Relaxed structures from a DFT study of AlCl3 adsorbed on bare Ru(0001)

They can include metastable forms and reference structures, such as a clean host or a free molecule. Learned potentials proposed many of the starting structures, and made any amorphous part.

A slab (AlCl3Ru64), relaxed in r2SCAN+rVV10 with the first 32 atoms held:
68
Lattice="10.788 0 0 -5.394 9.3427 0 0 0 27" pbc="T T F"
Ru 0 1.557 5
Ru 2.697 1.557 5
Ru 5.394 1.557 5
Ru 8.091 1.557 5
Ru -1.349 3.893 5
Ru 1.349 3.893 5
Ru 4.045 3.893 5
Ru 6.743 3.893 5
Ru -2.697 6.229 5
Ru 0 6.229 5
Ru 2.697 6.229 5
Ru 5.394 6.229 5
Ru -4.045 8.564 5
Ru -1.349 8.564 5
Ru 1.349 8.564 5
Ru 4.045 8.564 5
Ru 1.349 0.779 7.126
Ru 4.045 0.779 7.126
Ru 6.743 0.779 7.126
Ru 9.44 0.779 7.126
Ru 0 3.114 7.126
Ru 2.697 3.114 7.126
Ru 5.394 3.114 7.126
Ru 8.091 3.114 7.126
Ru -1.349 5.45 7.126
Ru 1.349 5.45 7.126
Ru 4.045 5.45 7.126
Ru 6.743 5.45 7.126
Ru -2.697 7.786 7.126
Ru 0 7.786 7.126
Ru 2.697 7.786 7.126
Ru 5.394 7.786 7.126
Ru 0.008 1.553 9.246
Ru 5.405 1.558 9.22
Ru 1.356 3.889 9.245
Ru 4.056 3.886 9.249
Ru 6.755 3.893 9.248
Ru -2.691 6.219 9.249
Ru 2.703 6.225 9.242
Ru -4.035 8.56 9.249
Ru -1.343 8.555 9.22
Ru 1.357 8.56 9.246
Ru 4.052 8.562 9.243
Ru 8.104 1.549 9.259
Ru 2.708 1.551 9.263
Ru -1.339 3.887 9.258
Ru 0.014 6.222 9.259
Ru 5.398 6.227 9.265
Ru 1.324 0.753 11.334
Ru 4.085 0.757 11.294
Ru 6.732 0.774 11.297
Ru 9.415 0.789 11.291
Ru -0.034 3.134 11.291
Ru 5.423 3.109 11.289
Ru 8.095 3.107 11.296
Ru 2.706 3.151 11.333
Ru 6.745 5.449 11.296
Ru -1.34 5.45 11.297
Ru 1.328 5.468 11.291
Ru 4.069 5.463 11.29
Ru -2.678 7.766 11.289
Ru -0.001 7.799 11.296
Ru 2.696 7.787 11.296
Ru 5.395 7.76 11.29
Al 3.168 1.308 13.544
Cl 1.033 0.547 13.772
Cl 2.702 3.526 13.769
Cl 4.243 0.723 15.259

A slab (AlCl3Ru64), relaxed in r2SCAN+rVV10 with the first 32 atoms held:
68
Lattice="10.788 0 0 -5.394 9.3427 0 0 0 27" pbc="T T F"
Ru 0 1.557 5
Ru 2.697 1.557 5
Ru 5.394 1.557 5
Ru 8.091 1.557 5
Ru -1.349 3.893 5
Ru 1.349 3.893 5
Ru 4.045 3.893 5
Ru 6.743 3.893 5
Ru -2.697 6.229 5
Ru 0 6.229 5
Ru 2.697 6.229 5
Ru 5.394 6.229 5
Ru -4.045 8.564 5
Ru -1.349 8.564 5
Ru 1.349 8.564 5
Ru 4.045 8.564 5
Ru 1.349 0.779 7.126
Ru 4.045 0.779 7.126
Ru 6.743 0.779 7.126
Ru 9.44 0.779 7.126
Ru 0 3.114 7.126
Ru 2.697 3.114 7.126
Ru 5.394 3.114 7.126
Ru 8.091 3.114 7.126
Ru -1.349 5.45 7.126
Ru 1.349 5.45 7.126
Ru 4.045 5.45 7.126
Ru 6.743 5.45 7.126
Ru -2.697 7.786 7.126
Ru 0 7.786 7.126
Ru 2.697 7.786 7.126
Ru 5.394 7.786 7.126
Ru 0.002 1.557 9.248
Ru 2.702 1.558 9.245
Ru 5.409 1.552 9.247
Ru 1.356 3.887 9.246
Ru 6.746 3.876 9.212
Ru -2.687 6.229 9.249
Ru 2.706 6.222 9.245
Ru 5.401 6.228 9.24
Ru -1.334 8.558 9.232
Ru 4.052 8.566 9.246
Ru 8.104 1.545 9.26
Ru -1.339 3.892 9.253
Ru 4.054 3.89 9.254
Ru 0.004 6.227 9.253
Ru -4.044 8.557 9.259
Ru 1.357 8.556 9.26
Ru 1.365 0.807 11.306
Ru 4.056 0.782 11.296
Ru 6.763 0.776 11.292
Ru 9.42 0.798 11.294
Ru -0.005 3.126 11.293
Ru 5.403 3.125 11.287
Ru 8.093 3.115 11.292
Ru 2.699 3.151 11.291
Ru -1.337 5.444 11.308
Ru 1.349 5.45 11.296
Ru 4.045 5.423 11.294
Ru 6.748 5.398 11.277
Ru 0.029 7.755 11.295
Ru 2.673 7.792 11.288
Ru 5.354 7.775 11.341
Ru -2.669 7.796 11.353
Cl 2.745 0.069 13.233
Al 6.914 6.475 13.436
Cl 5.114 7.765 13.833
Cl -2.883 6.128 15.251

A slab (AlCl3Ru64), relaxed in rev-vdW-DF2 with the first 32 atoms held:
68
Lattice="10.8452 0 0 -5.4226 9.3922 0 0 0 27.1431" pbc="T T F"
Ru 0 1.565 5.026
Ru 2.711 1.565 5.026
Ru 5.423 1.565 5.026
Ru 8.134 1.565 5.026
Ru -1.356 3.914 5.026
Ru 1.356 3.914 5.026
Ru 4.066 3.914 5.026
Ru 6.779 3.914 5.026
Ru -2.711 6.262 5.026
Ru 0 6.262 5.026
Ru 2.711 6.262 5.026
Ru 5.423 6.262 5.026
Ru -4.066 8.609 5.026
Ru -1.356 8.609 5.026
Ru 1.356 8.609 5.026
Ru 4.066 8.609 5.026
Ru 1.356 0.783 7.164
Ru 4.066 0.783 7.164
Ru 6.779 0.783 7.164
Ru 9.49 0.783 7.164
Ru 0 3.131 7.164
Ru 2.711 3.131 7.164
Ru 5.423 3.131 7.164
Ru 8.134 3.131 7.164
Ru -1.356 5.479 7.164
Ru 1.356 5.479 7.164
Ru 4.066 5.479 7.164
Ru 6.779 5.479 7.164
Ru -2.711 7.827 7.164
Ru 0 7.827 7.164
Ru 2.711 7.827 7.164
Ru 5.423 7.827 7.164
Ru 0.006 1.562 9.295
Ru 2.72 1.56 9.309
Ru 5.433 1.567 9.268
Ru 8.145 1.558 9.306
Ru -1.346 3.908 9.305
Ru 1.361 3.91 9.295
Ru 4.076 3.907 9.297
Ru 6.787 3.914 9.296
Ru -2.707 6.254 9.296
Ru 0.012 6.256 9.305
Ru 2.716 6.258 9.29
Ru 5.425 6.26 9.311
Ru -4.057 8.605 9.297
Ru -1.352 8.6 9.268
Ru 1.362 8.606 9.293
Ru 4.072 8.608 9.29
Ru 1.332 0.759 11.393
Ru 4.102 0.762 11.354
Ru 6.769 0.778 11.357
Ru 9.462 0.792 11.352
Ru 5.451 3.126 11.351
Ru 8.137 3.124 11.357
Ru -0.035 3.151 11.353
Ru 2.721 3.163 11.394
Ru -1.348 5.479 11.357
Ru 1.334 5.499 11.352
Ru 4.088 5.495 11.351
Ru 6.78 5.478 11.357
Ru -2.693 7.805 11.351
Ru -0.001 7.837 11.357
Ru 2.71 7.827 11.357
Ru 5.42 7.801 11.351
Al 3.226 1.263 13.634
Cl 1.055 0.544 13.834
Cl 2.773 3.504 13.836
Cl 4.266 0.653 15.374

A slab (AlCl3Ru64), relaxed in vdW-DF2 with the first 32 atoms held:
68
Lattice="11.1785 0 0 -5.5893 9.6809 0 0 0 27.9774" pbc="T T F"
Ru 0 1.613 5.181
Ru 2.795 1.613 5.181
Ru 5.589 1.613 5.181
Ru 8.384 1.613 5.181
Ru -1.398 4.034 5.181
Ru 1.398 4.034 5.181
Ru 4.191 4.034 5.181
Ru 6.987 4.034 5.181
Ru -2.795 6.455 5.181
Ru 0 6.455 5.181
Ru 2.795 6.455 5.181
Ru 5.589 6.455 5.181
Ru -4.191 8.874 5.181
Ru -1.398 8.874 5.181
Ru 1.398 8.874 5.181
Ru 4.191 8.874 5.181
Ru 1.398 0.807 7.384
Ru 4.191 0.807 7.384
Ru 6.987 0.807 7.384
Ru 9.782 0.807 7.384
Ru 0 3.227 7.384
Ru 2.795 3.227 7.384
Ru 5.589 3.227 7.384
Ru 8.384 3.227 7.384
Ru -1.398 5.647 7.384
Ru 1.398 5.647 7.384
Ru 4.191 5.647 7.384
Ru 6.987 5.647 7.384
Ru -2.795 8.068 7.384
Ru 0 8.068 7.384
Ru 2.795 8.068 7.384
Ru 5.589 8.068 7.384
Ru 0.006 1.609 9.586
Ru 2.803 1.609 9.604
Ru 5.597 1.614 9.552
Ru 8.395 1.607 9.59
Ru -1.386 4.028 9.589
Ru 1.404 4.031 9.586
Ru 4.198 4.028 9.584
Ru 6.997 4.036 9.58
Ru -2.791 6.444 9.58
Ru 0.011 6.449 9.59
Ru 2.797 6.45 9.574
Ru 5.591 6.453 9.592
Ru -4.183 8.872 9.584
Ru -1.393 8.867 9.552
Ru 1.402 8.872 9.577
Ru 4.197 8.874 9.574
Ru 1.374 0.775 11.748
Ru 4.224 0.789 11.717
Ru 6.975 0.801 11.702
Ru 9.749 0.815 11.699
Ru -0.035 3.248 11.699
Ru 5.623 3.225 11.69
Ru 8.392 3.221 11.703
Ru 2.811 3.264 11.747
Ru -1.388 5.644 11.703
Ru 6.988 5.647 11.701
Ru 1.375 5.671 11.699
Ru 4.213 5.669 11.692
Ru -2.776 8.039 11.69
Ru 5.581 8.039 11.692
Ru 0 8.081 11.702
Ru 2.794 8.068 11.703
Al 3.45 1.233 14.106
Cl 1.286 0.491 14.329
Cl 3.021 3.48 14.328
Cl 4.61 0.561 15.771

A slab (AlCl3Ru64), relaxed in rev-vdW-DF2 with the first 32 atoms held:
68
Lattice="10.8452 0 0 -5.4226 9.3922 0 0 0 27.1431" pbc="T T F"
Ru 0 1.565 5.026
Ru 2.711 1.565 5.026
Ru 5.423 1.565 5.026
Ru 8.134 1.565 5.026
Ru -1.356 3.914 5.026
Ru 1.356 3.914 5.026
Ru 4.066 3.914 5.026
Ru 6.779 3.914 5.026
Ru -2.711 6.262 5.026
Ru 0 6.262 5.026
Ru 2.711 6.262 5.026
Ru 5.423 6.262 5.026
Ru -4.066 8.609 5.026
Ru -1.356 8.609 5.026
Ru 1.356 8.609 5.026
Ru 4.066 8.609 5.026
Ru 1.356 0.783 7.164
Ru 4.066 0.783 7.164
Ru 6.779 0.783 7.164
Ru 9.49 0.783 7.164
Ru 0 3.131 7.164
Ru 2.711 3.131 7.164
Ru 5.423 3.131 7.164
Ru 8.134 3.131 7.164
Ru -1.356 5.479 7.164
Ru 1.356 5.479 7.164
Ru 4.066 5.479 7.164
Ru 6.779 5.479 7.164
Ru -2.711 7.827 7.164
Ru 0 7.827 7.164
Ru 2.711 7.827 7.164
Ru 5.423 7.827 7.164
Ru 0.008 1.557 9.294
Ru 2.721 1.552 9.274
Ru 5.424 1.559 9.302
Ru 8.143 1.566 9.298
Ru -1.358 3.908 9.301
Ru 1.36 3.916 9.277
Ru 4.072 3.914 9.302
Ru 6.785 3.904 9.305
Ru -2.694 6.258 9.296
Ru -0.003 6.263 9.3
Ru 2.718 6.255 9.277
Ru 5.424 6.258 9.274
Ru -4.061 8.609 9.293
Ru -1.343 8.608 9.306
Ru 1.361 8.608 9.305
Ru 4.066 8.611 9.296
Ru 1.365 0.822 11.354
Ru 4.062 0.775 11.353
Ru 6.791 0.758 11.353
Ru 9.484 0.794 11.355
Ru 0.009 3.131 11.355
Ru 2.67 3.096 11.356
Ru 5.439 3.116 11.402
Ru 8.168 3.121 11.355
Ru -1.319 5.451 11.355
Ru 1.355 5.482 11.363
Ru 4.042 5.505 11.36
Ru 6.793 5.495 11.355
Ru -2.706 7.829 11.371
Ru 0.02 7.828 11.356
Ru 2.709 7.817 11.355
Ru 5.422 7.82 11.372
Cl -4.053 7.053 13.287
Al 3.573 4.146 13.471
Cl 5.555 3.086 13.889
Cl 2.718 4.65 15.333

A slab (AlCl3Ru64), relaxed in vdW-DF2 with the first 32 atoms held:
68
Lattice="11.1785 0 0 -5.5893 9.6809 0 0 0 27.9774" pbc="T T F"
Ru 0 1.613 5.181
Ru 2.795 1.613 5.181
Ru 5.589 1.613 5.181
Ru 8.384 1.613 5.181
Ru -1.398 4.034 5.181
Ru 1.398 4.034 5.181
Ru 4.191 4.034 5.181
Ru 6.987 4.034 5.181
Ru -2.795 6.455 5.181
Ru 0 6.455 5.181
Ru 2.795 6.455 5.181
Ru 5.589 6.455 5.181
Ru -4.191 8.874 5.181
Ru -1.398 8.874 5.181
Ru 1.398 8.874 5.181
Ru 4.191 8.874 5.181
Ru 1.398 0.807 7.384
Ru 4.191 0.807 7.384
Ru 6.987 0.807 7.384
Ru 9.782 0.807 7.384
Ru 0 3.227 7.384
Ru 2.795 3.227 7.384
Ru 5.589 3.227 7.384
Ru 8.384 3.227 7.384
Ru -1.398 5.647 7.384
Ru 1.398 5.647 7.384
Ru 4.191 5.647 7.384
Ru 6.987 5.647 7.384
Ru -2.795 8.068 7.384
Ru 0 8.068 7.384
Ru 2.795 8.068 7.384
Ru 5.589 8.068 7.384
Ru 0.008 1.605 9.579
Ru 2.803 1.602 9.557
Ru 5.591 1.608 9.591
Ru 8.391 1.615 9.583
Ru -1.401 4.029 9.584
Ru 1.403 4.036 9.561
Ru 4.197 4.034 9.595
Ru 6.992 4.024 9.598
Ru 2.802 6.446 9.561
Ru -2.776 6.451 9.583
Ru -0.006 6.458 9.584
Ru 5.588 6.45 9.56
Ru -4.186 8.874 9.579
Ru -1.386 8.871 9.595
Ru 1.401 8.874 9.589
Ru 4.192 8.875 9.585
Ru 4.187 0.798 11.696
Ru 7.001 0.782 11.698
Ru 9.775 0.82 11.702
Ru 1.407 0.854 11.699
Ru 0.009 3.226 11.7
Ru 2.748 3.194 11.716
Ru 8.42 3.215 11.701
Ru -1.359 5.615 11.699
Ru 1.388 5.656 11.704
Ru 4.158 5.675 11.715
Ru 7.005 5.659 11.696
Ru -2.784 8.074 11.716
Ru 0.021 8.071 11.703
Ru 2.792 8.059 11.7
Ru 5.578 8.062 11.718
Ru 5.61 3.207 11.753
Cl -4.172 7.271 13.743
Al 3.627 4.311 13.873
Cl 5.587 3.263 14.392
Cl 2.637 4.872 15.677
